Relaxed crystal structures

Mg2IrH7 (R-3m), relaxed in r2SCAN:
{"group": "R-3m", "cell": {"a": 5.796, "c": 8.98}, "sites": [["Mg", "6c", 0, 0, 0.2944], ["Ir", "3a", 0, 0, 0], ["H", "18h", 0.1387, -0.1387, 0.0992], ["H", "3b", 0, 0, 0.5]]}
